Relaxed surfaces of ErMgPd (P-62m)

Miller indices refer to the conventional cell with roughly a = 7.3 Å, c = 4.1 Å. A slab's termination, or an adsorbate's site, needn't be the most stable one. Unless it was free, the lattice is the bulk crystal's, which may come from another functional.

A (11-20) slab (6 Er, 6 Mg and 6 Pd atoms), relaxed in RPBE with the first 9 atoms held:
18
Lattice="4.0785 0 0 0 13.0094 0 0 0 21.8103" pbc="T T F"
Mg 2.039 0 6.387
Er 0 2.818 6.914
Er 0 10.191 6.914
Er 0 6.505 7.64
Pd 0 0 8.24
Pd 2.039 4.336 8.24
Pd 2.039 8.673 8.24
Mg 2.039 1.602 9.165
Mg 2.039 11.407 9.165
Mg 2.039 6.505 10.163
Er 0 3.804 10.438
Er 0 9.206 10.438
Er 0 0 11.313
Pd 2.039 2.19 11.827
Pd 2.039 10.819 11.827
Pd 0 6.505 11.982
Mg 2.039 4.858 12.943
Mg 2.039 8.152 12.943

A (11-20) slab with N added as an adsorbate (12 Er, 12 Mg, 1 N and 12 Pd atoms), relaxed in RPBE with the first 18 atoms held:
37
Lattice="8.157 0 0 0 13.0094 0 0 0 21.8103" pbc="T T F"
Mg 2.039 4.863 6.358
Mg 6.118 4.863 6.358
Mg 2.039 8.147 6.358
Mg 6.118 8.147 6.358
Pd 0 6.505 7.332
Pd 4.079 6.505 7.332
Pd 2.039 2.196 7.481
Pd 6.118 2.196 7.481
Pd 2.039 10.814 7.481
Pd 6.118 10.814 7.481
Er 0 0 7.981
Er 4.079 0 7.981
Er 0 3.829 8.86
Er 4.079 3.829 8.86
Er 0 9.181 8.86
Er 4.079 9.181 8.86
Mg 2.039 6.505 9.165
Mg 6.118 6.505 9.165
Mg 2.039 1.599 10.125
Mg 6.118 1.624 10.109
Mg 2.039 11.447 10.15
Mg 6.118 11.407 10.212
Pd 2.039 8.586 10.912
Pd 2.039 4.36 11.047
Pd 4.096 0.099 11.082
Pd 8.139 0.099 11.082
Pd 6.118 4.364 11.07
Pd 6.118 8.63 11.062
Er 4.09 6.541 11.625
Er 8.145 6.541 11.625
Er 0.022 2.804 12.369
Er 4.056 2.804 12.369
Er 0.239 10.311 12.625
Er 3.839 10.311 12.625
Mg 6.118 0.061 12.912
Mg 2.039 12.973 13.044
N 2.039 10.967 13.44

A (11-20) slab (12 Er, 12 Mg and 12 Pd atoms), relaxed in RPBE with the first 18 atoms held:
36
Lattice="8.157 0 0 0 13.0094 0 0 0 21.8103" pbc="T T F"
Mg 2.039 4.863 6.358
Mg 6.118 4.863 6.358
Mg 2.039 8.147 6.358
Mg 6.118 8.147 6.358
Pd 0 6.505 7.332
Pd 4.079 6.505 7.332
Pd 2.039 2.196 7.481
Pd 6.118 2.196 7.481
Pd 2.039 10.814 7.481
Pd 6.118 10.814 7.481
Er 0 0 7.981
Er 4.079 0 7.981
Er 0 3.829 8.86
Er 4.079 3.829 8.86
Er 0 9.181 8.86
Er 4.079 9.181 8.86
Mg 2.039 6.505 9.165
Mg 6.118 6.505 9.165
Mg 2.039 1.596 10.127
Mg 6.118 1.596 10.126
Mg 2.039 11.414 10.127
Mg 6.118 11.414 10.126
Pd 0 0 11.108
Pd 4.078 0 11.108
Pd 2.039 4.343 11.073
Pd 6.118 4.343 11.073
Pd 2.039 8.668 11.074
Pd 6.118 8.667 11.073
Er 0 6.506 11.66
Er 4.079 6.506 11.66
Er 0 2.814 12.387
Er 4.078 2.814 12.387
Er 4.08 10.197 12.387
Er 8.156 10.197 12.387
Mg 2.039 0 12.944
Mg 6.118 0.002 12.941

A (11-20) slab with H added as an adsorbate (12 Er, 1 H, 12 Mg and 12 Pd atoms), relaxed in RPBE with the first 18 atoms held:
37
Lattice="8.157 0 0 0 13.0094 0 0 0 21.8103" pbc="T T F"
Mg 2.039 4.863 6.358
Mg 6.118 4.863 6.358
Mg 2.039 8.147 6.358
Mg 6.118 8.147 6.358
Pd 0 6.505 7.332
Pd 4.079 6.505 7.332
Pd 2.039 2.196 7.481
Pd 6.118 2.196 7.481
Pd 2.039 10.814 7.481
Pd 6.118 10.814 7.481
Er 0 0 7.981
Er 4.079 0 7.981
Er 0 3.829 8.86
Er 4.079 3.829 8.86
Er 0 9.181 8.86
Er 4.079 9.181 8.86
Mg 2.039 6.505 9.165
Mg 6.118 6.505 9.165
Mg 2.039 1.599 10.123
Mg 6.118 1.598 10.127
Mg 2.039 11.439 10.089
Mg 6.118 11.406 10.165
Pd 2.039 8.645 11.003
Pd 0.009 0.021 11.09
Pd 4.07 0.021 11.09
Pd 2.039 4.349 11.062
Pd 6.118 4.355 11.08
Pd 6.118 8.676 11.096
Er -0.001 6.525 11.661
Er 4.079 6.525 11.661
Er 0.014 2.792 12.377
Er 4.064 2.792 12.377
Er 0.134 10.236 12.431
Er 3.945 10.236 12.431
Mg 6.118 12.995 12.916
Mg 2.039 0.008 12.957
H 2.039 11.014 13.487

A (11-20) slab with H added as an adsorbate (12 Er, 1 H, 12 Mg and 12 Pd atoms), relaxed in RPBE with the first 18 atoms held:
37
Lattice="8.157 0 0 0 13.0094 0 0 0 21.8103" pbc="T T F"
Mg 2.039 4.863 6.358
Mg 6.118 4.863 6.358
Mg 2.039 8.147 6.358
Mg 6.118 8.147 6.358
Pd 0 6.505 7.332
Pd 4.079 6.505 7.332
Pd 2.039 2.196 7.481
Pd 6.118 2.196 7.481
Pd 2.039 10.814 7.481
Pd 6.118 10.814 7.481
Er 0 0 7.981
Er 4.079 0 7.981
Er 0 3.829 8.86
Er 4.079 3.829 8.86
Er 0 9.181 8.86
Er 4.079 9.181 8.86
Mg 2.039 6.505 9.165
Mg 6.118 6.505 9.165
Mg 2.057 11.413 10.115
Mg 6.1 11.413 10.115
Mg 2.01 1.589 10.153
Mg 6.147 1.589 10.153
Pd 2.111 4.329 10.991
Pd 6.046 4.329 10.991
Pd 2.038 8.665 11.082
Pd 6.119 8.665 11.082
Pd 0 12.928 11.09
Pd 4.079 13.002 11.144
Er 4.079 6.515 11.644
Er 0 6.441 11.796
Er 4.079 2.782 12.381
Er 0 10.211 12.372
Er 4.079 10.228 12.375
Er 0 3.091 12.49
Mg 1.985 0.085 12.943
Mg 6.172 0.085 12.943
H 0 5.024 13.43

A (11-20) slab with H added as an adsorbate (12 Er, 1 H, 12 Mg and 12 Pd atoms), relaxed in RPBE with the first 18 atoms held:
37
Lattice="8.157 0 0 0 13.0094 0 0 0 21.8103" pbc="T T F"
Mg 2.039 4.863 6.358
Mg 6.118 4.863 6.358
Mg 2.039 8.147 6.358
Mg 6.118 8.147 6.358
Pd 0 6.505 7.332
Pd 4.079 6.505 7.332
Pd 2.039 2.196 7.481
Pd 6.118 2.196 7.481
Pd 2.039 10.814 7.481
Pd 6.118 10.814 7.481
Er 0 0 7.981
Er 4.079 0 7.981
Er 0 3.829 8.86
Er 4.079 3.829 8.86
Er 0 9.181 8.86
Er 4.079 9.181 8.86
Mg 2.039 6.505 9.165
Mg 6.118 6.505 9.165
Mg 2.039 1.619 10.132
Mg 6.118 1.598 10.11
Mg 2.039 11.434 10.123
Mg 6.118 11.42 10.124
Pd 4.083 0.02 11.11
Pd 8.152 0.02 11.11
Pd 6.118 4.342 11.066
Pd 2.039 8.694 11.051
Pd 6.118 8.677 11.077
Pd 2.039 4.357 11.22
Er 0.009 6.518 11.68
Er 4.069 6.518 11.68
Er 4.11 2.789 12.386
Er 8.126 2.789 12.386
Er 0.005 10.203 12.38
Er 4.074 10.203 12.38
H 2.039 5.401 12.638
Mg 2.039 0.008 12.939
Mg 6.118 12.994 12.935

A (11-20) slab with S added as an adsorbate (12 Er, 12 Mg, 12 Pd and 1 S atoms), relaxed in RPBE with the first 18 atoms held:
37
Lattice="8.157 0 0 0 13.0094 0 0 0 21.8103" pbc="T T F"
Mg 2.039 4.863 6.358
Mg 6.118 4.863 6.358
Mg 2.039 8.147 6.358
Mg 6.118 8.147 6.358
Pd 0 6.505 7.332
Pd 4.079 6.505 7.332
Pd 2.039 2.196 7.481
Pd 6.118 2.196 7.481
Pd 2.039 10.814 7.481
Pd 6.118 10.814 7.481
Er 0 0 7.981
Er 4.079 0 7.981
Er 0 3.829 8.86
Er 4.079 3.829 8.86
Er 0 9.181 8.86
Er 4.079 9.181 8.86
Mg 2.039 6.505 9.165
Mg 6.118 6.505 9.165
Mg 2.039 1.596 10.128
Mg 6.118 1.598 10.124
Mg 2.039 11.439 10.123
Mg 6.118 11.421 10.181
Pd 2.039 8.656 10.949
Pd 0.02 0.038 11.117
Pd 4.059 0.038 11.117
Pd 2.039 4.356 11.05
Pd 6.118 4.357 11.068
Pd 6.118 8.676 11.096
Er 4.093 6.538 11.628
Er 8.143 6.538 11.628
Er 0.023 2.802 12.372
Er 4.056 2.802 12.372
Er 0.118 10.256 12.521
Er 3.961 10.256 12.521
Mg 6.118 0.037 12.901
Mg 2.039 0.017 13.063
S 2.039 10.802 14.247
